Relaxed crystal structures

SrCrSnAs2 (I4mm), relaxed in r2SCAN:
{"group": "I4mm", "cell": {"a": 4.973, "c": 9.622}, "sites": [["Sr", "2a", 0, 0, 0], ["Cr", "2a", 0, 0, 0.3384], ["Sn", "2a", 0, 0, 0.6279], ["As", "4b", 0, 0.5, 0.2617]]}

SrCrSnAs2 (R-3m), relaxed in r2SCAN:
{"group": "R-3m", "cell": {"a": 4.256, "c": 48.967}, "sites": [["Sr", "6c", 0, 0, 0.0748], ["Cr", "6c", 0, 0, 0.3519], ["Sn", "6c", 0, 0, 0.1903], ["As", "6c", 0, 0, 0.2995], ["As", "6c", 0, 0, 0.4488]]}

SrCrSnAs2 (Cmcm), relaxed in r2SCAN:
{"group": "Cmcm", "cell": {"a": 3.954, "b": 29.76, "c": 4.315}, "sites": [["Sr", "4c", 0, 0.8543, 0.25], ["Cr", "4c", 0, 0.2522, 0.25], ["Sn", "4c", 0, 0.0309, 0.25], ["As", "4c", 0, 0.701, 0.25], ["As", "4c", 0, 0.5895, 0.25]]}

SrCrSnAs2 (R3m), relaxed in r2SCAN:
{"group": "R3m", "cell": {"a": 4.118, "c": 26.12}, "sites": [["Sr", "3a", 0, 0, 0], ["Cr", "3a", 0, 0, 0.7776], ["Sn", "3a", 0, 0, 0.1985], ["As", "3a", 0, 0, 0.4111], ["As", "3a", 0, 0, 0.5869]]}

SrCrSnAs2 (Pbcm), relaxed in r2SCAN:
{"group": "Pbcm", "cell": {"a": 13.935, "b": 5.639, "c": 6.068}, "sites": [["Sr", "4d", 0.2857, 0.0056, 0.25], ["Cr", "4c", 0.925, 0.25, 0], ["As", "4d", 0.0614, 0.1247, 0.25], ["As", "4d", 0.1824, 0.4895, 0.25], ["Sn", "4c", 0.5171, 0.25, 0]]}

SrCrSnAs2 (Pbcm), relaxed in r2SCAN:
{"group": "Pbcm", "cell": {"a": 12.481, "b": 6.222, "c": 6.192}, "sites": [["Sr", "4d", 0.2874, 0.033, 0.25], ["Cr", "4c", 0.92, 0.25, 0], ["As", "4d", 0.0515, 0.0773, 0.25], ["As", "4d", 0.2362, 0.5312, 0.25], ["Sn", "4d", 0.453, 0.5514, 0.25]]}

SrCrSnAs2 (Pbcm), relaxed in r2SCAN:
{"group": "Pbcm", "cell": {"a": 50.935, "b": 6.237, "c": 6.201}, "sites": [["Cr", "4c", 0.0185, 0.75, 0], ["As", "4d", 0.0167, 0.0859, 0.25], ["Cr", "4c", 0.0514, 0.25, 0], ["As", "4d", 0.0535, 0.5799, 0.25], ["Cr", "4c", 0.0883, 0.75, 0], ["As", "4d", 0.0848, 0.0752, 0.25], ["Cr", "4c", 0.1182, 0.25, 0], ["As", "4d", 0.1254, 0.5785, 0.25], ["Sn", "4d", 0.1502, -0.0209, 0.25], ["As", "4d", 0.2001, -0.0071, 0.25], ["Sr", "4d", 0.1975, 0.4956, 0.25], ["Sr", "4d", 0.2612, -0.0022, 0.25], ["As", "4d", 0.2607, 0.4984, 0.25], ["Sn", "4d", 0.3109, 0.4979, 0.25], ["Sn", "4d", 0.3287, -0.0008, 0.25], ["As", "4d", 0.3789, -0.0004, 0.25], ["Sr", "4d", 0.3792, 0.4997, 0.25], ["Sr", "4d", 0.4407, -0.0001, 0.25], ["As", "4d", 0.441, 0.4999, 0.25], ["Sn", "4d", 0.4912, 0.4998, 0.25]]}

SrCrSnAs2 (P4/nmm), relaxed in r2SCAN:
{"group": "P4/nmm", "origin": 2, "cell": {"a": 4.19, "c": 14.811}, "sites": [["Cr", "2a", 0.75, 0.25, 0], ["As", "2c", 0.25, 0.25, 0.0898], ["Sr", "2c", 0.25, 0.25, 0.7777], ["As", "2c", 0.25, 0.25, 0.2958], ["Sn", "2c", 0.25, 0.25, 0.4675]]}

SrCrSnAs2 (C2/m), relaxed in r2SCAN:
{"group": "C2/m", "cell": {"a": 31.086, "b": 3.959, "c": 8.471, "beta": 97.83}, "sites": [["Sn", "4i", 0.0416, 0, 0.0985], ["Sn", "4i", 0.0416, 0, 0.4429], ["As", "4i", 0.5945, 0, 0.0495], ["As", "4i", 0.5945, 0, 0.5446], ["Sr", "4i", 0.1507, 0, 0.3252], ["Sr", "4i", 0.1451, 0, 0.8224], ["As", "4i", 0.7026, 0, 0.1], ["As", "4i", 0.7026, 0, 0.6027], ["Cr", "4i", 0.2519, 0, 0.1257], ["Cr", "4i", 0.2517, 0, 0.6261]]}

SrCr2As2 (P-3m1), relaxed in r2SCAN:
{"group": "P-3m1", "cell": {"a": 4.275, "c": 7.285}, "sites": [["Sr", "1a", 0, 0, 0], ["Cr", "2d", "1/3", "2/3", 0.6253], ["As", "2d", "1/3", "2/3", 0.2748]]}

SrCrSnAs2 (R-3m), relaxed in r2SCAN+rVV10:
{"group": "R-3m", "cell": {"a": 4.238, "c": 48.584}, "sites": [["Sr", "6c", 0, 0, 0.0751], ["Cr", "6c", 0, 0, 0.352], ["Sn", "6c", 0, 0, 0.1898], ["As", "6c", 0, 0, 0.2992], ["As", "6c", 0, 0, 0.4491]]}

SrCrSnAs2 (Pbcm), relaxed in r2SCAN+rVV10:
{"group": "Pbcm", "cell": {"a": 50.481, "b": 6.216, "c": 6.176}, "sites": [["Cr", "4c", 0.0186, 0.75, 0], ["As", "4d", 0.0156, 0.0772, 0.25], ["Cr", "4c", 0.05, 0.25, 0], ["As", "4d", 0.0533, 0.5783, 0.25], ["Cr", "4c", 0.0879, 0.75, 0], ["As", "4d", 0.0839, 0.0765, 0.25], ["Cr", "4c", 0.1175, 0.25, 0], ["As", "4d", 0.125, 0.5784, 0.25], ["Sn", "4d", 0.1497, -0.0189, 0.25], ["As", "4d", 0.1999, -0.007, 0.25], ["Sr", "4d", 0.1964, 0.4955, 0.25], ["Sr", "4d", 0.2609, -0.002, 0.25], ["As", "4d", 0.2599, 0.4985, 0.25], ["Sn", "4d", 0.3105, 0.498, 0.25], ["Sn", "4d", 0.3284, -0.0009, 0.25], ["As", "4d", 0.3788, -0.0004, 0.25], ["Sr", "4d", 0.3788, 0.4997, 0.25], ["Sr", "4d", 0.4407, -0.0001, 0.25], ["As", "4d", 0.4407, 0.5, 0.25], ["Sn", "4d", 0.4912, 0.4998, 0.25]]}

SrCrSnAs2 (C2/m), relaxed in r2SCAN:
{"group": "C2/m", "cell": {"a": 18.894, "b": 4.315, "c": 18.832, "beta": 96.59}, "sites": [["Sr", "4i", 0.0109, 0, 0.3643], ["Sr", "4i", 0.3284, 0, 0.2711], ["Sr", "4i", 0.3608, 0, 0.7921], ["Cr", "4i", 0.164, 0, 0.4774], ["Cr", "4i", 0.2854, 0, 0.5965], ["Cr", "4i", 0.2942, 0, 0.442], ["Sn", "4i", 0.0543, 0, 0.8503], ["Sn", "4i", 0.2623, 0, 0.0664], ["Sn", "4i", 0.42, 0, 0.0059], ["As", "4i", 0.1177, 0, 0.0831], ["As", "4i", 0.1535, 0, 0.6082], ["As", "4i", 0.182, 0, 0.3402], ["As", "4i", 0.2032, 0, 0.8437], ["As", "4i", 0.4017, 0, 0.5391], ["As", "4i", 0.4833, 0, 0.2424]]}
